Relaxed point defects in SnSr3Nb8O24 (P-1)

Each is one defect in a periodic cell, named by the atoms that it adds and removes. Nearby atoms may have rearranged, and its site needn't be the most stable one. Unless it was free, the lattice is the bulk crystal's, which may come from another functional.

One Nb vacancy (Nb31O96Sn4Sr12, net moment 1 μB), relaxed in r2SCAN:
143
Lattice="-7.6338 0.0574 -11.0377 7.7558 0.0572 -11.0369 -15.4505 -11.3216 11.036" pbc="T T T"
O -1.805 -0.074 -18.248
Sr -1.815 -2.496 -16.929
O -3.987 -1.09 -16.879
O 0.362 -1.111 -16.912
Sr -5.673 -2.861 -16.178
O -1.824 -0.677 -15.185
Nb -7.469 -5.663 -15.039
Nb -3.586 -0.09 -14.994
Nb 0.158 -0.04 -14.983
Nb 4.106 -0.046 -15.002
O 0.38 -1.954 -14.265
O -4.102 -1.956 -14.238
O -7.938 -4.634 -13.414
Nb -7.753 -2.84 -12.676
Nb -11.65 -8.53 -12.642
Nb -3.896 -2.932 -12.629
Nb -0.05 -2.738 -12.596
O -1.882 -2.126 -12.547
O -5.645 -3.418 -12.337
Sr -9.559 -5.785 -11.583
O 0.517 -1.266 -11.537
O -4.159 -1.168 -11.515
Sn -2.328 -0.109 -11.391
O -11.76 -7.159 -11.323
O -7.349 -7.088 -11.322
O -7.22 -1.463 -11.287
O 3.487 -1.488 -11.24
O -8.003 -3.969 -10.758
O -3.249 -3.852 -10.814
O -0.53 -3.858 -10.778
Sr -5.65 -5.272 -10.501
Sn 1.792 -1.07 -10.067
Sn -5.571 -1.044 -10.115
O -1.928 -1.452 -9.751
O -9.555 -7.544 -9.647
O -9.56 -1.827 -9.569
Nb -11.285 -8.159 -9.469
Nb -1.894 -3.233 -9.532
O -13.381 -8.495 -9.448
O -5.896 -2.881 -9.411
O 2.167 -2.903 -9.377
Nb -7.834 -2.703 -9.399
O -7.171 -0.683 -8.769
O -4.282 -0.359 -8.805
O 0.518 -0.366 -8.76
O -11.863 -6.348 -8.697
O -7.254 -6.317 -8.698
O -4.161 -6.347 -8.689
O 3.412 -0.695 -8.74
O -3.177 -3.693 -8.042
O -0.606 -3.657 -8.029
O -15.709 -9.147 -7.895
O -11.082 -9.08 -7.84
O -10.985 -3.614 -7.834
O -8.137 -3.583 -7.812
Nb -3.938 -5.261 -7.16
O -1.89 -0.042 -7.164
Nb -15.424 -11.02 -7.122
O -1.876 -5.876 -7.106
O -9.567 -5.838 -7.1
Nb -7.728 -5.482 -7.09
Nb -11.675 -5.399 -7.082
O -13.417 -4.746 -7.002
O -5.725 -4.718 -6.997
O -13.445 -10.351 -6.893
Sr -1.874 -2.483 -5.991
Sr -9.564 -8.161 -5.903
O -4.054 -1.12 -5.867
O 0.301 -1.108 -5.858
O -11.786 -6.801 -5.769
O -7.355 -6.787 -5.76
O -15.069 -6.75 -5.754
O -4.07 -6.731 -5.772
O -15.628 -9.99 -5.295
O -11.249 -4.342 -5.266
O -7.904 -4.332 -5.25
O -3.539 -4.269 -5.294
O -0.206 -4.291 -5.31
O -11.261 -9.924 -5.218
Sr -5.705 -8.55 -5.054
Sr -5.737 -2.91 -5.14
Sr -13.464 -8.582 -5.027
O -9.57 -6.297 -4.06
O -1.874 -6.255 -4.069
O -1.885 -0.723 -4.132
Nb -11.352 -5.768 -3.973
Nb -3.653 -5.738 -4.031
Nb 0.113 -0.077 -3.961
O -13.432 -11.079 -3.944
Nb -7.552 -5.646 -3.904
O -13.406 -5.283 -3.89
O -5.729 -5.277 -3.882
O -15.002 -7.522 -3.165
O -11.892 -7.532 -3.166
O -7.281 -7.516 -3.178
O -4.182 -7.55 -3.184
O -4.224 -1.962 -3.167
O 0.382 -1.979 -3.191
O -15.754 -10.355 -2.471
O -11.117 -10.38 -2.392
O -8.055 -10.403 -2.408
O -11.088 -4.683 -2.389
O -8.081 -4.65 -2.36
O -3.487 -4.701 -2.379
O -18.762 -10.459 -2.326
O -17.309 -8.151 -1.679
O -9.573 -8.212 -1.695
O -5.762 -9.157 -1.561
Nb -11.747 -8.599 -1.571
Nb -15.486 -8.546 -1.571
Nb -7.725 -8.53 -1.619
Nb -4.039 -2.965 -1.619
O -1.929 -2.547 -1.564
O -13.481 -9.13 -1.543
O -5.818 -3.507 -1.343
Sr -9.608 -5.92 -0.656
Sn -9.598 -11.081 -0.372
O -11.802 -7.153 -0.297
O -7.399 -7.158 -0.307
O -18.864 -9.688 0.239
O -15.701 -9.582 0.21
O -11.167 -9.593 0.213
O -8.033 -9.6 0.219
O -3.508 -4.048 0.273
Sr -5.898 -5.292 0.549
O -9.604 -7.582 1.392
Nb -15.25 -8.3 1.535
O -13.427 -8.537 1.592
Nb -7.561 -8.279 1.572
Nb -11.344 -8.202 1.567
Nb -3.643 -2.762 1.615
O -7.335 -6.406 2.349
O -11.122 -9.22 3.151
O -15.761 -9.111 3.2
Nb -19.432 -10.967 3.928
Nb -15.507 -10.996 3.908
Nb -11.725 -11.01 3.934
Nb -7.854 -5.39 3.878
O -13.443 -10.398 4.135
Sr -9.622 -8.201 5.095
O -15.648 -9.988 5.793
O -11.282 -10.029 5.805
O -13.473 -11.118 7.115
